Relaxed crystal structures

TaNb4Sb4 (I4/m), relaxed in r2SCAN:
{"group": "I4/m", "cell": {"a": 10.377, "c": 3.571}, "sites": [["Ta", "2a", 0, 0, 0], ["Nb", "8h", 0.3113, 0.3727, 0], ["Sb", "8h", 0.0538, 0.2917, 0]]}
